Relaxed structures from a DFT study of the step AsH2C(CH3)3(g) → AsHC(CH3)3* + H* (at two bonded surface atoms (bare Al and bare As)) on clean AlAs(110)

They can include metastable forms, forms that only their symmetry keeps from distorting, and reference structures, such as a clean host or a free molecule. Many lattices were held, and may come from another functional. Learned potentials proposed many of the starting structures, and made any amorphous part.

A slab (30 Al, 31 As, 4 C and 23 H atoms), relaxed in r2SCAN+rVV10 with the first 24 atoms held:
88
Lattice="12.0183 0 0 0 11.331 0 0 0 25" pbc="T T F"
H 0 0.912 4.75
H 4.006 0.912 4.75
H 8.012 0.912 4.75
H 2.003 3.366 4.791
H 6.009 3.366 4.791
H 10.015 3.366 4.791
H 0 6.578 4.75
H 4.006 6.578 4.75
H 8.012 6.578 4.75
H 2.003 9.031 4.791
H 6.009 9.031 4.791
H 10.015 9.031 4.791
Al 0 0 6.04
Al 4.006 0 6.04
Al 8.012 0 6.04
As 2.003 4.249 6.04
As 6.009 4.249 6.04
As 10.015 4.249 6.04
Al 0 5.665 6.04
Al 4.006 5.665 6.04
Al 8.012 5.665 6.04
As 2.003 9.915 6.04
As 6.009 9.915 6.04
As 10.015 9.915 6.04
Al 2.006 2.757 8.003
Al 6.007 2.766 8.015
Al 10.015 2.762 8.019
Al 2.013 8.425 8.018
Al 6.006 8.424 8.016
Al 10.011 8.425 8.013
As 0.001 1.343 8.071
As 4.008 1.343 8.069
As 8.01 1.351 8.062
As 0.002 7.019 8.061
As 4.008 7.003 8.082
As 8.012 7.01 8.07
As 2.008 4.186 10.007
As 6.009 4.171 10.034
As 10.014 4.171 10.046
Al 12.012 5.596 10.03
As 6.02 9.812 10.049
As 10.006 9.821 10.041
Al 0 11.232 10.034
Al 4.015 11.233 10.031
Al 8.012 11.257 10.031
Al 4.022 5.608 10.093
Al 8.007 5.599 10.054
As 2.009 9.808 10.059
As 4.026 1.353 12.026
As 8.007 1.387 12.014
As 12.005 1.355 12.032
Al 2.011 2.719 11.976
As -0.001 7.062 12.022
Al 6.002 2.821 12.108
Al 10.013 2.793 12.111
As 4.016 6.972 12.126
As 8.002 7.01 12.08
Al 2.053 8.442 12.15
Al 5.984 8.439 12.13
Al 9.991 8.457 12.119
Al 7.983 5.146 13.635
Al 11.87 5.259 13.59
Al 4.006 10.843 13.582
Al 12.015 10.832 13.574
Al 8.019 10.877 13.564
As 2.054 4.268 13.897
Al 4.214 5.605 14.201
As 6.026 9.714 14.241
As 6.023 3.944 14.254
As 9.996 3.974 14.292
As 1.998 9.695 14.271
As 10.006 9.687 14.252
H 1.844 3.32 15.056
H 4.232 8.102 15.824
H 6.813 6.076 16.106
As 3.69 6.768 16.308
H 6.656 7.761 16.633
C 6.598 6.722 16.965
H 5.354 4.26 17.15
C 5.24 6.397 17.57
H 7.389 6.554 17.709
C 5.162 4.934 17.99
H 4.183 4.69 18.412
H 5.02 8.358 18.493
H 5.917 4.728 18.76
C 4.992 7.302 18.774
H 4.023 7.099 19.238
H 5.771 7.133 19.529

A slab (30 Al, 31 As, 4 C and 23 H atoms), relaxed in rev-vdW-DF2 with the first 24 atoms held:
88
Lattice="12.0183 0 0 0 11.331 0 0 0 25" pbc="T T F"
H 0 0.912 4.75
H 4.006 0.912 4.75
H 8.012 0.912 4.75
H 2.003 3.366 4.791
H 6.009 3.366 4.791
H 10.015 3.366 4.791
H 0 6.578 4.75
H 4.006 6.578 4.75
H 8.012 6.578 4.75
H 2.003 9.031 4.791
H 6.009 9.031 4.791
H 10.015 9.031 4.791
Al 0 0 6.04
Al 4.006 0 6.04
Al 8.012 0 6.04
As 2.003 4.249 6.04
As 6.009 4.249 6.04
As 10.015 4.249 6.04
Al 0 5.665 6.04
Al 4.006 5.665 6.04
Al 8.012 5.665 6.04
As 2.003 9.915 6.04
As 6.009 9.915 6.04
As 10.015 9.915 6.04
Al 2.004 2.759 8.029
Al 6.006 2.768 8.041
Al 10.015 2.764 8.042
Al 2.012 8.424 8.04
Al 6.004 8.423 8.037
Al 10.01 8.427 8.036
As -0.001 1.33 8.097
As 4.007 1.331 8.094
As 8.009 1.338 8.088
As 0 7.007 8.086
As 4.007 6.986 8.114
As 8.011 6.998 8.095
As 2.004 4.177 10.061
As 6.005 4.16 10.09
As 10.01 4.162 10.097
Al 8.003 5.602 10.11
Al 12.007 5.599 10.084
As 2.003 9.791 10.11
As 6.015 9.794 10.102
As 9.998 9.804 10.097
Al 4.01 11.227 10.079
Al 12.012 11.228 10.086
Al 8.005 11.254 10.083
Al 4.017 5.61 10.155
As 4.023 1.339 12.091
As 11.999 1.344 12.101
As 8 1.384 12.08
Al 2.008 2.723 12.055
As 12.01 7.055 12.094
Al 5.993 2.83 12.192
Al 10.011 2.801 12.188
As 4.01 6.956 12.222
As 7.991 6.996 12.162
Al 2.05 8.448 12.236
Al 5.975 8.447 12.218
Al 9.98 8.462 12.208
Al 7.975 5.125 13.746
Al 11.86 5.251 13.698
Al 3.996 10.837 13.69
Al 12.005 10.822 13.68
Al 8.013 10.882 13.667
As 2.06 4.261 14.008
Al 4.222 5.607 14.334
As 6.012 3.896 14.395
As 9.993 3.93 14.423
As 1.988 9.66 14.407
As 6.023 9.689 14.375
As 9.992 9.657 14.388
H 1.841 3.277 15.155
H 4.241 8.125 15.949
H 6.823 6.108 16.202
As 3.685 6.788 16.456
H 6.679 7.799 16.754
C 6.62 6.748 17.079
H 5.385 4.272 17.286
C 5.266 6.422 17.705
H 7.43 6.568 17.814
C 5.196 4.955 18.131
H 4.212 4.706 18.564
H 5.053 8.398 18.628
H 5.962 4.75 18.902
C 5.029 7.334 18.913
H 4.059 7.129 19.394
H 5.823 7.169 19.666

A slab (30 Al, 31 As, 4 C and 23 H atoms), relaxed in PBEsol with the first 24 atoms held:
88
Lattice="12.0183 0 0 0 11.331 0 0 0 25" pbc="T T F"
H 0 0.912 4.75
H 4.006 0.912 4.75
H 8.012 0.912 4.75
H 2.003 3.366 4.791
H 6.009 3.366 4.791
H 10.015 3.366 4.791
H 0 6.578 4.75
H 4.006 6.578 4.75
H 8.012 6.578 4.75
H 2.003 9.031 4.791
H 6.009 9.031 4.791
H 10.015 9.031 4.791
Al 0 0 6.04
Al 4.006 0 6.04
Al 8.012 0 6.04
As 2.003 4.249 6.04
As 6.009 4.249 6.04
As 10.015 4.249 6.04
Al 0 5.665 6.04
Al 4.006 5.665 6.04
Al 8.012 5.665 6.04
As 2.003 9.915 6.04
As 6.009 9.915 6.04
As 10.015 9.915 6.04
Al 2.005 2.755 8.007
Al 6.007 2.763 8.02
Al 10.016 2.761 8.024
Al 2.013 8.426 8.022
Al 6.007 8.424 8.021
Al 10.01 8.427 8.018
As 0.001 1.336 8.081
As 4.007 1.336 8.079
As 8.011 1.344 8.072
As 0 7.016 8.068
As 4.009 6.998 8.089
As 8.012 7.003 8.079
As 2.007 4.181 10.018
Al 12.01 5.595 10.045
As 6.009 4.16 10.053
As 10.015 4.161 10.065
Al 4.023 5.603 10.104
Al 8.008 5.593 10.071
As 2.009 9.799 10.077
As 6.021 9.804 10.069
As 10.005 9.816 10.057
Al 0.002 11.232 10.056
Al 4.016 11.231 10.053
Al 8.011 11.258 10.053
As 8.001 1.391 12.039
Al 2.013 2.721 11.999
As 0 7.065 12.033
As 4.032 1.352 12.051
As 12.006 1.353 12.057
Al 6.001 2.834 12.147
Al 10.013 2.797 12.142
As 4.02 6.959 12.146
As 8.002 7.005 12.096
Al 9.99 8.46 12.142
Al 2.061 8.439 12.174
Al 5.983 8.439 12.155
Al 7.985 5.122 13.64
Al 11.86 5.232 13.58
Al 0.001 10.793 13.565
Al 4.004 10.809 13.579
Al 8.017 10.847 13.556
As 2.064 4.28 13.918
Al 4.229 5.616 14.238
As 6.025 3.924 14.322
As 9.995 3.945 14.34
As 2 9.657 14.318
As 6.026 9.683 14.291
As 10.004 9.664 14.292
H 1.834 3.316 15.073
H 4.295 8.129 15.781
H 6.796 6.094 16.103
As 3.689 6.826 16.323
H 6.65 7.798 16.625
C 6.587 6.751 16.97
H 5.34 4.297 17.135
C 5.233 6.435 17.581
H 7.391 6.583 17.715
C 5.143 4.972 17.988
H 4.151 4.724 18.406
H 5.023 8.403 18.514
H 5.898 4.751 18.768
C 4.987 7.334 18.788
H 4.007 7.134 19.255
H 5.771 7.156 19.552
